Relaxed structures: Fm-3m ScS(100) on Fm-3m SrO(100)

1 cell of ScS(100) on 1 of SrO(100), with [01-1] along [011]; the film is strained by −1.1% and −1.1% in the plane and +0.5% along its normal. The learned potential PET-MAD placed the film on the substrate, for up to three pairs of terminations. DFT then relaxed up to 6 Å on each side of the interface, with the rest of the substrate held and the rest of the film rigid, and the same atoms of each slab alone.

The interface (7 O, 5 S, 5 Sc and 7 Sr atoms), relaxed in r2SCAN+rVV10:
24
Lattice="3.6408 0 0 0 3.6408 0 0 0 43.2" pbc="T T F"
Sr 3.64 0 7.3
O 1.819 1.816 7.371
O 3.639 0.001 9.851
Sr 1.821 1.822 9.85
Sr 0 0 12.432
O 1.82 1.82 12.432
O 0 0 15.006
Sr 1.82 1.82 15.006
Sr 0 0 17.581
O 1.82 1.82 17.581
O 0.002 0 20.14
Sr 1.823 1.82 20.147
Sr 0.004 3.64 22.674
O 1.825 1.82 22.854
Sc 1.825 1.819 25.201
S 0.005 3.64 25.409
S 1.826 1.819 27.912
Sc 0.005 3.639 27.956
Sc 1.825 1.819 30.546
S 0.005 3.639 30.546
S 1.824 1.814 33.093
Sc 0.006 3.635 33.182
Sc 1.825 1.813 35.558
S 0.004 3.634 35.881

The slab of Fm-3m SrO(100) alone (7 O and 7 Sr atoms), relaxed in r2SCAN+rVV10:
14
Lattice="3.6408 0 0 0 3.6408 0 0 0 28.8" pbc="T T F"
Sr 3.64 0 6.692
O 1.819 1.816 6.763
O 3.639 0.001 9.244
Sr 1.821 1.822 9.242
Sr 0 0 11.824
O 1.82 1.82 11.824
O 0 0 14.398
Sr 1.82 1.82 14.398
Sr 0 0 16.973
O 1.82 1.82 16.973
Sr 1.821 1.82 19.543
O 0.001 0 19.569
O 1.823 1.819 22.03
Sr 0.002 3.64 22.088

The strained slab of Fm-3m ScS(100) alone (5 S and 5 Sc atoms), relaxed in r2SCAN+rVV10:
10
Lattice="3.6408 0 0 0 3.6408 0 0 0 24" pbc="T T F"
S 0.007 3.639 6.622
Sc 1.827 1.818 6.989
Sc 0.007 3.639 9.324
S 1.827 1.819 9.458
S 0.007 0.001 12.003
Sc 1.827 1.822 12.003
S 1.826 1.817 14.55
Sc 0.008 3.638 14.639
Sc 1.827 1.816 17.016
S 0.006 3.637 17.338
